Relaxed structures from a DFT study of a vacancy of O next to interstitial H in HfSiO4 (I41/amd)

They can include metastable forms and reference structures, such as a clean host or a free molecule. Learned potentials proposed many of the starting structures, and made any amorphous part.

A periodic cell (HHf30O119Si30, charge -1), relaxed in r2SCAN:
180
Lattice="9.8719 3.2906 8.956 3.2906 -9.8719 -8.956 -3.2906 9.8719 -8.956" pbc="T T T"
O -0.008 1.198 -16.002
O 1.211 -3.317 -14.529
O 1.208 0.015 -13.852
Hf 3.288 -0.001 -13.453
Si -0.007 3.286 -13.427
O 3.212 -2.039 -13.095
O 3.278 2.087 -13.023
O -0.012 2.073 -12.35
O -0.006 4.503 -12.354
Si 3.607 -3.159 -11.908
Hf 0.01 -0.001 -11.938
Si 3.277 3.292 -11.939
O 2.074 0.003 -11.518
O 4.498 0.007 -11.544
O -2.079 6.582 -11.526
O 2.282 -3.29 -10.851
O 2.061 3.29 -10.861
O 4.495 3.29 -10.865
Si 3.262 -6.609 -10.429
Si 3.297 -0.019 -10.449
Hf -0.035 3.29 -10.442
Hf 6.577 3.281 -10.448
H 4.618 -4.203 -10.255
O 6.526 -1.217 -10.059
O -0.008 1.211 -10.029
O 6.581 1.21 -10.026
O -0.009 5.369 -10.035
O 3.289 -7.842 -9.378
O 3.321 -1.224 -9.361
O 3.294 1.205 -9.376
O 3.288 5.361 -9.373
O 3.126 -5.459 -9.293
Hf 3.323 -3.36 -8.952
Si 0.006 -0.004 -8.953
Si 6.57 -0.02 -8.963
Hf 3.273 3.28 -8.954
Si -0.005 6.582 -8.955
O 1.232 -3.303 -8.55
O 5.354 -3.145 -8.493
O 1.195 3.293 -8.537
O 5.358 3.291 -8.538
O 7.79 3.283 -8.539
O 5.356 -6.56 -7.897
O 1.219 0.007 -7.877
O 5.371 0.001 -7.868
O 7.792 -0.022 -7.887
O -1.223 6.584 -7.889
O 1.214 6.58 -7.891
Hf 3.27 -6.605 -7.451
Si 6.593 -3.254 -7.453
Hf 3.298 -0.017 -7.465
Si -0.026 3.298 -7.461
Si 6.574 3.287 -7.464
Hf 3.28 6.58 -7.467
O 3.303 -4.516 -7.028
O 3.273 -2.073 -7.021
O 3.288 2.071 -7.045
O 9.873 2.063 -7.043
O 3.267 4.498 -7.044
O 6.549 -4.489 -6.391
O -0.014 2.084 -6.385
O 6.579 2.074 -6.387
O -0.013 4.515 -6.38
O 6.573 4.497 -6.382
O 0.003 8.669 -6.421
O 6.6 -2.064 -6.346
Hf 6.575 -6.569 -5.971
Si 3.291 -3.292 -5.961
Hf 0.005 0.015 -5.965
Hf 6.589 0.003 -5.96
Si 3.279 3.284 -5.966
Si 9.867 3.278 -5.969
Hf 6.568 6.576 -5.961
Hf -0.007 6.598 -5.947
O 4.496 6.539 -5.563
O 2.079 6.626 -5.583
O 4.498 -6.59 -5.549
O 2.08 0.008 -5.547
O 4.514 0.003 -5.544
O 8.664 0.005 -5.535
O 8.648 6.573 -5.543
O 2.076 -3.304 -4.884
O 4.503 -3.286 -4.882
O 8.662 -3.295 -4.889
O 2.071 3.27 -4.883
O 4.497 3.297 -4.891
O 8.654 3.276 -4.891
O 2.079 9.882 -4.912
Hf 6.581 -3.284 -4.473
Si 3.296 0.004 -4.475
Si 9.897 -0.005 -4.475
Hf 6.577 3.293 -4.476
Hf 0.004 3.351 -4.458
Si 3.277 6.595 -4.493
O 6.576 -5.36 -4.057
O 0.007 1.231 -4.056
O 6.598 1.217 -4.056
O 6.558 5.366 -4.059
O 6.548 7.793 -4.062
O 6.599 -1.213 -4.044
O 0.104 5.417 -4.038
O 3.362 7.83 -3.46
O 9.872 -5.368 -3.401
O 3.299 -1.213 -3.401
O 9.914 -1.213 -3.39
O 3.299 1.215 -3.393
O 9.926 1.209 -3.396
O 3.196 5.372 -3.419
Hf 3.289 -3.292 -2.982
Hf 9.875 -3.295 -2.986
Si 0.003 0.009 -2.989
Si 6.62 0.005 -2.974
Hf 3.289 3.292 -2.968
Si 6.512 6.58 -2.971
Hf 3.288 9.865 -2.991
O 5.368 -3.292 -2.564
O 7.801 -3.291 -2.562
O 11.946 -3.306 -2.577
O 5.373 3.28 -2.578
O 7.802 3.289 -2.566
O 5.364 9.886 -2.572
O 1.211 3.304 -2.523
O 1.221 -0.012 -1.915
O 5.397 0.003 -1.906
O 7.846 0.005 -1.91
O 5.3 6.561 -1.902
O 7.758 6.583 -1.919
Hf 3.003 6.566 -1.572
Si 6.583 -3.294 -1.49
Hf 3.304 0.001 -1.495
Hf 9.974 -0.004 -1.505
Si 6.583 3.289 -1.495
Si 6.576 9.869 -1.496
O 9.871 -4.509 -1.075
O 3.293 -2.075 -1.078
O 9.899 -2.08 -1.07
O 3.295 2.071 -1.069
O 9.899 2.071 -1.075
O 3.363 4.493 -1.085
O 6.584 -2.076 -0.42
O 6.586 2.074 -0.421
O 6.581 4.495 -0.412
O 6.574 8.657 -0.422
O 6.578 11.08 -0.418
Si 9.869 -3.297 0.006
Hf 6.611 0.002 -0.007
Si 3.299 3.298 -0.002
Hf 6.516 6.577 -0.023
Hf 6.583 13.144 -0.002
O 2.081 0.006 0.404
O 4.518 0.011 0.405
O 8.682 0.005 0.407
O 8.635 6.588 0.412
O 4.514 6.594 0.461
O 8.644 -3.286 1.069
O 11.06 -3.336 1.108
O 4.501 3.285 1.09
O 8.661 3.282 1.076
Si 3.299 0.015 1.476
Si 9.889 0.001 1.488
Hf 6.582 3.295 1.491
Hf 6.581 9.855 1.49
O 6.604 -1.21 1.902
O 6.588 1.219 1.898
O 6.584 5.359 1.919
O 6.575 7.795 1.913
O 9.881 -1.216 2.564
O 3.284 1.229 2.554
O 9.894 1.217 2.564
Si 6.589 0.007 2.977
Si 6.584 6.58 2.984
O 5.363 3.293 3.406
O 7.796 3.288 3.404
O 7.805 0.027 4.048
O 7.797 6.594 4.064
Hf 9.87 0.001 4.476
Si 6.58 3.289 4.479
O 9.874 2.085 4.888
O 6.577 2.078 5.557
O 8.657 3.283 7.043

A periodic cell (HHf30O119Si30, charge -2, net moment 1 μB), relaxed in r2SCAN:
180
Lattice="9.8719 3.2906 8.956 3.2906 -9.8719 -8.956 -3.2906 9.8719 -8.956" pbc="T T T"
O -0.009 1.2 -16.001
O 1.206 -3.292 -14.528
O 1.206 0.006 -13.853
Hf 3.287 -0.021 -13.446
Si -0.007 3.285 -13.424
O 3.247 -2.054 -13.079
O 3.278 2.08 -13.019
O -0.004 2.07 -12.351
O 0 4.505 -12.356
Si 3.642 -3.205 -11.887
Hf 0.004 -0.001 -11.938
Si 3.277 3.285 -11.936
O 2.067 0.005 -11.52
O 4.488 0.014 -11.536
O -2.083 6.582 -11.527
O 2.258 -3.292 -10.875
O 2.062 3.291 -10.86
O 4.496 3.29 -10.863
Si 3.258 -6.605 -10.426
H 4.442 -4.257 -10.405
Si 3.282 -0.004 -10.444
Hf -0.036 3.292 -10.441
Hf 6.575 3.278 -10.447
O 6.488 -1.214 -10.067
O -0.009 1.21 -10.028
O 6.587 1.214 -10.017
O -0.011 5.374 -10.036
O 3.29 -7.845 -9.38
O 3.29 1.228 -9.382
O 3.288 5.364 -9.375
O 3.119 -5.464 -9.281
O 3.258 -1.179 -9.326
Hf 3.34 -3.321 -8.982
Si 6.559 -0.03 -8.967
Hf 3.272 3.286 -8.952
Si -0.008 6.587 -8.955
O 1.223 -3.285 -8.559
O 5.375 -3.256 -8.493
O 1.198 3.294 -8.533
O 5.358 3.29 -8.536
O 7.789 3.289 -8.538
O 5.351 -6.569 -7.885
O 1.205 0.02 -7.867
O 5.362 0.004 -7.868
O 7.784 -0.041 -7.889
O -1.224 6.595 -7.887
O 1.214 6.581 -7.897
Hf 3.286 -0.013 -7.462
Si -0.031 3.295 -7.466
Si 6.574 3.284 -7.462
Hf 3.278 6.583 -7.469
Hf 3.267 -6.592 -7.448
Si 6.606 -3.284 -7.448
O 3.281 2.073 -7.05
O 3.304 -4.528 -7.006
O 3.289 -2.069 -7.015
O 9.864 2.064 -7.044
O 3.277 4.5 -7.043
O 6.543 -4.502 -6.358
O -0.024 2.082 -6.388
O 6.586 2.069 -6.39
O -0.02 4.512 -6.391
O 6.567 4.495 -6.381
O 0.003 8.666 -6.415
O 6.553 -2.075 -6.349
Hf 6.569 -6.574 -5.969
Si 3.293 -3.294 -5.963
Hf -0.004 0.015 -5.962
Hf 6.582 -0.009 -5.965
Si 3.279 3.282 -5.967
Si 9.864 3.279 -5.969
Hf 6.566 6.577 -5.96
Hf -0.009 6.592 -5.934
O 2.08 6.604 -5.597
O 4.497 6.57 -5.581
O 4.499 -6.598 -5.541
O 2.075 0.01 -5.542
O 4.511 0.013 -5.539
O 8.658 -0.002 -5.538
O 8.645 6.568 -5.536
O 2.074 -3.295 -4.884
O 4.496 -3.285 -4.869
O 8.659 -3.29 -4.9
O 2.066 3.264 -4.892
O 4.502 3.27 -4.902
O 8.651 3.28 -4.892
O 2.074 9.893 -4.91
Hf 6.576 -3.289 -4.477
Si 3.293 0.009 -4.47
Si 9.89 -0.002 -4.477
Hf 6.57 3.295 -4.475
Hf -0.002 3.351 -4.461
Si 3.279 6.585 -4.504
O -0.002 1.223 -4.058
O 6.6 1.216 -4.057
O 0.058 5.401 -4.063
O 6.547 5.369 -4.06
O 6.549 7.793 -4.067
O 6.576 -5.364 -4.047
O 6.599 -1.214 -4.045
O 3.271 5.333 -3.481
O 3.322 7.835 -3.485
O 9.865 -5.373 -3.403
O 3.296 -1.21 -3.399
O 9.909 -1.214 -3.397
O 3.295 1.217 -3.387
O 9.912 1.212 -3.399
Hf 3.286 -3.289 -2.983
Hf 9.874 -3.295 -2.99
Si 0.001 0.006 -2.988
Si 6.623 0.004 -2.975
Hf 3.283 3.309 -2.968
Si 6.514 6.584 -2.962
Hf 3.281 9.853 -2.982
O 5.366 -3.29 -2.562
O 7.8 -3.291 -2.564
O 11.937 -3.308 -2.569
O 5.368 3.279 -2.574
O 7.797 3.29 -2.567
O 5.36 9.878 -2.57
O 1.196 3.287 -2.536
O 1.218 -0.011 -1.914
O 5.396 0.003 -1.909
O 7.846 0.003 -1.909
O 5.336 6.587 -1.872
O 7.79 6.581 -1.946
Hf 2.727 6.582 -1.662
Si 6.583 -3.292 -1.492
Hf 3.303 0.011 -1.494
Hf 9.994 -0.002 -1.508
Si 6.579 3.289 -1.494
Si 6.573 9.87 -1.496
O 9.868 -4.511 -1.076
O 3.288 -2.071 -1.079
O 9.898 -2.08 -1.072
O 3.298 2.076 -1.061
O 9.892 2.074 -1.076
O 3.273 4.506 -1.105
O 6.584 -2.074 -0.422
O 6.579 2.072 -0.423
O 6.59 4.491 -0.41
O 6.59 8.667 -0.413
O 6.57 11.086 -0.422
Si 9.868 -3.297 0.004
Hf 6.612 0.004 -0.007
Si 3.277 3.321 -0.01
Si 9.87 3.287 0.005
Hf 6.505 6.58 -0.038
Hf 6.582 13.147 0.001
O 2.08 0.003 0.407
O 4.516 0.007 0.405
O 8.673 0.002 0.414
O 8.64 6.584 0.398
O 4.608 6.582 0.599
O 8.642 -3.285 1.062
O 11.055 -3.343 1.11
O 4.492 3.316 1.075
O 8.653 3.273 1.077
Si 3.299 0.012 1.479
Si 9.889 0.004 1.483
Hf 6.574 3.302 1.49
Hf 6.58 9.85 1.489
O 6.591 -1.206 1.902
O 6.581 1.221 1.898
O 6.631 5.344 1.938
O 6.626 7.807 1.931
O 9.887 -1.214 2.56
O 3.287 1.226 2.553
O 9.892 1.217 2.565
Si 6.583 0.01 2.978
Si 6.593 6.579 2.981
O 5.359 3.286 3.405
O 7.793 3.27 3.41
O 7.803 0.025 4.045
O 7.793 6.586 4.078
Hf 9.868 -0.004 4.474
Si 6.575 3.281 4.48
O 9.873 2.079 4.894
O 6.571 2.073 5.563
O 8.654 3.283 7.043

A periodic cell (HHf30O119Si30, charge -3), relaxed in r2SCAN:
180
Lattice="9.8719 3.2906 8.956 3.2906 -9.8719 -8.956 -3.2906 9.8719 -8.956" pbc="T T T"
O -0.009 1.205 -16.002
O 1.193 -3.279 -14.533
O 1.205 0.007 -13.855
Hf 3.29 -0.047 -13.438
Si -0.011 3.284 -13.426
O 3.257 -2.06 -13.06
O 3.278 2.077 -13.02
O 0 2.07 -12.351
O 0.003 4.506 -12.36
Hf 0.005 -0.002 -11.94
Si 3.279 3.282 -11.939
Si 3.721 -3.219 -11.825
O 2.064 0.007 -11.521
O 4.487 0.033 -11.53
O -2.081 6.582 -11.524
O 2.214 -3.328 -10.9
O 2.064 3.294 -10.862
O 4.499 3.295 -10.866
H 4.404 -4.359 -10.707
Si 3.27 -6.594 -10.429
Si 3.279 0.001 -10.444
Hf -0.032 3.293 -10.442
Hf 6.576 3.28 -10.449
O 6.484 -1.2 -10.069
O -0.008 1.211 -10.027
O 6.593 1.227 -10.009
O -0.009 5.374 -10.034
O 3.284 -7.837 -9.382
O 3.291 1.244 -9.39
O 3.291 5.364 -9.378
O 3.172 -5.451 -9.282
O 3.206 -1.144 -9.302
Hf 3.346 -3.278 -9.03
Si 6.557 -0.025 -8.969
Hf 3.273 3.29 -8.953
Hf -3.29 9.867 -8.954
Si -0.007 6.587 -8.949
O 1.208 -3.273 -8.563
O 5.366 -3.307 -8.512
O 1.199 3.295 -8.535
O 5.359 3.292 -8.537
O 7.79 3.297 -8.538
O 5.354 -6.587 -7.876
O 1.194 0.033 -7.858
O 5.356 0.011 -7.871
O 7.781 -0.042 -7.89
O -1.227 6.598 -7.889
O 1.218 6.58 -7.898
Si 6.593 -3.3 -7.463
Hf 3.277 -0.009 -7.459
Si -0.033 3.294 -7.471
Si 6.575 3.286 -7.463
Hf 3.275 6.586 -7.457
Hf 3.269 -6.575 -7.45
O 3.275 2.075 -7.055
O 3.303 -4.54 -6.984
O 3.3 -2.061 -7.009
O 9.858 2.069 -7.046
O 3.286 4.499 -7.044
O 6.536 -4.509 -6.358
O 6.529 -2.082 -6.365
O -0.029 2.081 -6.394
O 6.592 2.067 -6.395
O -0.024 4.512 -6.403
O 6.565 4.496 -6.382
O 0.002 8.661 -6.41
Hf 6.566 -6.583 -5.968
Si 3.292 -3.294 -5.968
Hf -0.007 0.02 -5.959
Hf 6.578 -0.015 -5.972
Si 3.283 3.281 -5.968
Si 9.863 3.284 -5.971
Hf 6.551 6.581 -5.958
Hf -0.013 6.586 -5.898
O 2.08 6.593 -5.6
O 4.484 6.583 -5.58
O 4.498 -6.605 -5.538
O 2.074 0.013 -5.538
O 4.511 0.017 -5.536
O 8.65 -0.004 -5.543
O 8.638 6.563 -5.533
O 2.074 -3.287 -4.884
O 4.493 -3.283 -4.866
O 8.653 -3.291 -4.909
O 4.512 3.243 -4.914
O 2.068 3.27 -4.899
O 8.65 3.286 -4.894
O 2.077 9.888 -4.904
Hf 6.572 -3.293 -4.485
Si 3.294 0.01 -4.469
Si 9.881 -0.001 -4.48
Hf 6.568 3.292 -4.475
Hf -0.004 3.373 -4.463
Si 3.259 6.579 -4.48
O 6.598 -1.217 -4.052
O -0.014 1.22 -4.064
O 6.604 1.212 -4.06
O 0.022 5.395 -4.083
O 6.547 5.368 -4.061
O 6.553 7.794 -4.067
O 6.574 -5.365 -4.048
O 3.364 5.299 -3.503
O 3.369 7.849 -3.489
O 9.865 -5.371 -3.405
O 3.295 -1.211 -3.399
O 9.893 -1.219 -3.41
O 3.298 1.215 -3.385
O 9.9 1.216 -3.407
Hf 3.287 -3.29 -2.983
Hf 9.877 -3.29 -2.991
Si 0.001 0.011 -2.989
Si 6.626 0 -2.977
Hf 3.283 3.316 -2.969
Si 6.524 6.584 -2.962
Hf 3.282 9.842 -2.976
O 5.366 -3.29 -2.561
O 7.799 -3.293 -2.568
O 11.936 -3.293 -2.56
O 1.196 3.24 -2.554
O 5.373 3.268 -2.574
O 7.799 3.292 -2.567
O 5.364 9.886 -2.571
O 7.81 6.581 -1.958
O 1.218 -0.007 -1.913
O 5.395 -0.003 -1.915
O 7.845 0 -1.91
O 5.366 6.59 -1.858
Hf 2.651 6.579 -1.693
Si 6.585 -3.292 -1.493
Hf 3.305 0.009 -1.494
Hf 10.029 -0.001 -1.516
Si 6.58 3.286 -1.495
Si 6.574 9.874 -1.495
O 9.866 -4.509 -1.075
O 3.288 -2.073 -1.079
O 9.889 -2.08 -1.074
O 3.305 2.063 -1.052
O 9.891 2.078 -1.077
O 3.244 4.491 -1.11
O 6.586 -2.075 -0.423
O 6.578 2.07 -0.423
O 6.593 4.488 -0.411
O 6.593 8.672 -0.412
O 6.569 11.092 -0.423
Si 9.867 -3.294 0.003
Hf 6.616 0.001 -0.01
Si 3.273 3.314 -0.011
Si 9.867 3.288 0.006
Hf 6.501 6.581 -0.042
O 2.079 -0.002 0.411
O 4.515 -0.003 0.405
O 8.655 0.003 0.432
O 8.641 6.581 0.392
O 4.623 6.576 0.628
O 8.642 -3.285 1.064
O 11.056 -3.332 1.105
O 4.492 3.321 1.072
O 8.647 3.269 1.074
Si 3.3 0.004 1.482
Si 9.884 0.01 1.482
Hf 6.571 3.301 1.489
Hf 6.582 9.853 1.489
O 6.584 -1.203 1.903
O 6.569 1.224 1.901
O 6.64 5.34 1.941
O 6.635 7.81 1.934
O 9.887 -1.21 2.561
O 3.295 1.22 2.552
O 9.894 1.221 2.567
Si 6.582 0.012 2.98
Si 6.591 6.578 2.979
O 5.358 3.288 3.406
O 7.79 3.266 3.41
O 7.808 0.038 4.038
O 7.787 6.58 4.081
Hf 9.868 -0.002 4.473
Si 6.573 3.28 4.481
O 9.876 2.078 4.898
O 6.572 2.074 5.565
O 8.655 3.288 7.044
